Relaxed surfaces of YH6Cs2K (P4/mmm)

Miller indices refer to the conventional cell with roughly a = 3.9 Å, c = 14.5 Å. A slab's termination, or an adsorbate's site, needn't be the most stable one. Unless it was free, the lattice is the bulk crystal's, which may come from another functional.

A (102) slab (16 Cs, 48 H, 8 K and 8 Y atoms), relaxed in r2SCAN with the first 30 atoms held:
80
Lattice="7.5526 0 0 0 16.0363 0 0 0 29.705" pbc="T T F"
H 1.888 9.62 12.61
H 5.664 9.62 12.61
Cs 1.888 6.738 13.212
Cs 5.664 6.738 13.212
Y 0 10.701 13.187
Y 3.776 10.701 13.187
Cs 1.888 14.663 13.162
Cs 5.664 14.663 13.162
H 1.888 11.781 13.764
H 5.664 11.781 13.764
H 0 4.192 13.993
H 3.776 4.192 13.993
H 0 8.731 14.276
H 3.776 8.731 14.276
K 1.888 1.793 14.853
K 5.664 1.793 14.853
H 0 10.892 15.429
H 3.776 10.892 15.429
H 0 15.431 15.712
H 3.776 15.431 15.712
H 1.888 7.842 15.941
H 5.664 7.842 15.941
Cs 1.888 4.96 16.543
Cs 5.664 4.96 16.543
Y 0 8.922 16.518
Y 3.776 8.922 16.518
Cs 1.888 12.885 16.493
Cs 5.664 12.885 16.493
H 1.888 10.003 17.095
H 5.664 10.003 17.095
Cs 1.888 0.37 8.629
H 3.904 14.375 8.762
H 7.425 14.375 8.762
H 5.664 11.671 8.942
H 1.888 11.657 8.977
K 1.888 4.865 9.153
H 0.174 2.927 9.55
H 3.602 2.927 9.55
Cs 5.664 8.684 9.671
Cs 1.888 8.785 9.724
Cs 5.664 0.568 9.907
Y 3.783 12.613 9.944
Y 7.545 12.613 9.944
H 1.888 13.636 10.425
H 0.032 6.466 10.513
H 3.744 6.466 10.513
H 5.664 13.465 10.617
K 5.664 4.137 10.816
H 3.815 10.565 10.892
H 7.514 10.565 10.892
K 1.888 2.766 11.812
H 0.059 12.653 12.079
H 3.717 12.653 12.079
H 0.031 0.931 12.542
H 3.746 0.931 12.542
H 3.807 2.656 17.163
H 7.522 2.656 17.163
H 3.836 6.97 17.626
H 7.493 6.97 17.626
K 5.664 0.821 17.893
H 0.039 9.058 18.813
H 3.738 9.058 18.813
K 1.888 15.486 18.889
H 1.888 6.158 19.088
H 3.808 13.157 19.192
H 7.521 13.157 19.192
H 5.664 5.987 19.28
Cs 1.888 3.019 19.798
Y 0.007 7.01 19.761
Y 3.769 7.01 19.761
Cs 5.664 10.839 19.981
Cs 1.888 10.939 20.034
H 3.951 0.66 20.155
H 7.378 0.66 20.155
K 5.664 14.759 20.552
H 5.664 7.966 20.728
H 1.888 7.952 20.763
H 0.128 5.248 20.943
H 3.649 5.248 20.943
Cs 5.664 3.216 21.076

A (102) slab (8 Cs, 24 H, 4 K and 4 Y atoms), relaxed in r2SCAN with the first 16 atoms held:
40
Lattice="3.7763 0 0 0 16.0363 0 0 0 29.1281" pbc="T T F"
H 0 12.671 12.098
H 0 1.173 12.381
H 1.888 9.62 12.61
Cs 1.888 6.738 13.212
Y 0 10.701 13.187
Cs 1.888 14.663 13.162
H 1.888 11.781 13.764
H 0 4.192 13.993
H 0 8.731 14.276
K 1.888 1.793 14.853
H 0 10.892 15.429
H 0 15.431 15.712
H 1.888 7.842 15.941
Cs 1.888 4.96 16.543
Y 0 8.922 16.518
Cs 1.888 12.885 16.493
H 0 14.476 8.789
H 1.888 11.792 8.939
K 1.888 4.92 9.035
Cs 1.888 0.49 9.538
H 0 3.168 9.628
Cs 1.888 8.922 9.602
H 0 6.573 9.854
Y 0 12.686 9.968
H 1.888 13.647 10.516
H 0 10.639 10.837
K 1.888 3.114 12.024
H 0 2.539 16.633
H 1.888 9.915 17.086
H 0 6.932 17.583
K 1.888 1.07 18.302
H 0 12.533 18.673
H 0 9.028 18.776
H 1.888 5.87 19.3
Y 0 7.061 19.756
H 0 1.845 20.016
Cs 1.888 10.969 20.051
H 1.888 7.997 20.557
H 0 5.75 21.418
Cs 1.888 3.563 21.535

A (110) slab (8 Cs, 24 H, 4 K and 4 Y atoms), relaxed in r2SCAN with the first 16 atoms held:
40
Lattice="5.3405 0 0 0 14.1465 0 0 0 27.061" pbc="T T F"
Y 0 0 12.195
Cs 2.67 3.484 12.195
H 0 5.362 12.195
K 2.67 7.073 12.195
H 0 8.784 12.195
Cs 2.67 10.663 12.195
H 1.335 1.225 13.53
H 4.005 1.225 13.53
H 1.335 12.921 13.53
H 4.005 12.921 13.53
Y 2.67 0 14.866
Cs 0 3.484 14.866
H 2.67 5.362 14.866
K 0 7.073 14.866
H 2.67 8.784 14.866
Cs 0 10.663 14.866
H 2.671 1.65 8.397
H 2.671 12.496 8.397
Cs 0.012 3.371 8.964
Cs 0.012 10.775 8.964
Y 2.671 0 9.731
H 2.712 5.348 9.808
H 2.712 8.799 9.808
K 5.29 7.073 10.034
H 1.245 1.196 10.802
H 4.099 1.196 10.797
H 1.245 12.951 10.802
H 4.099 12.95 10.797
H 1.428 1.196 16.263
H 3.915 1.196 16.259
H 1.428 12.95 16.263
H 3.915 12.951 16.259
K 2.62 7.073 17.027
Y 0.001 0 17.33
H 0.042 5.348 17.253
H 0.042 8.799 17.253
Cs 2.683 3.371 18.097
Cs 2.683 10.775 18.097
H 0.001 1.65 18.664
H 0.001 12.496 18.664

A (103) slab (8 Cs, 24 H, 4 K and 4 Y atoms), relaxed in r2SCAN with the first 20 atoms held:
40
Lattice="3.7763 0 0 0 18.1236 0 0 0 26.7543" pbc="T T F"
H 1.888 7.725 11.138
Cs 1.888 4.782 11.199
H 0 10.818 11.195
H 0 2.136 11.499
Y 0 8.682 11.903
K 1.888 17.743 11.903
H 0 15.228 12.308
H 0 6.545 12.611
Cs 1.888 12.581 12.607
H 1.888 9.638 12.669
Cs 1.888 2.421 14.147
H 1.888 5.365 14.085
H 0 8.457 14.143
H 0 17.899 14.447
Y 0 6.321 14.851
K 1.888 15.383 14.851
H 0 12.867 15.255
H 0 4.185 15.559
H 1.888 7.277 15.617
Cs 1.888 10.221 15.555
H 1.888 10.33 7.924
Cs 1.888 7.139 8.153
H 0 13.089 8.31
H 0 4.711 8.787
Y 0 11.089 9.06
K 1.888 1.781 9.281
Cs 1.888 15.111 9.27
H 0 17.811 9.514
H 0 8.908 9.629
H 1.888 11.897 9.822
H 1.888 3.106 16.932
H 0 6.094 17.126
H 0 15.315 17.241
K 1.888 13.221 17.474
Cs 1.888 18.015 17.484
Y 0 3.914 17.695
H 0 10.292 17.967
H 0 1.914 18.444
Cs 1.888 7.864 18.601
H 1.888 4.673 18.831

A (001) slab (4 Cs, 12 H, 2 K and 2 Y atoms), relaxed in r2SCAN with the first 8 atoms held:
20
Lattice="5.3405 0 0 0 5.3405 0 0 0 30.5265" pbc="T T F"
Cs 2.67 0 13.49
Cs 0 2.67 13.49
H 1.335 1.335 15.749
H 4.005 1.335 15.749
H 1.335 4.005 15.749
H 4.005 4.005 15.749
Y 0 0 16.974
Y 2.67 2.67 16.974
H 0 0 8.864
K 2.67 0 9.777
K 0 2.67 9.777
H 2.67 2.67 10.907
H 0 0 12.085
H 1.327 1.327 18.197
H 4.014 1.327 18.197
H 1.327 4.014 18.197
H 4.014 4.014 18.197
Cs 2.67 0 20.438
Cs 0 2.67 20.438
H 2.67 2.67 21.553
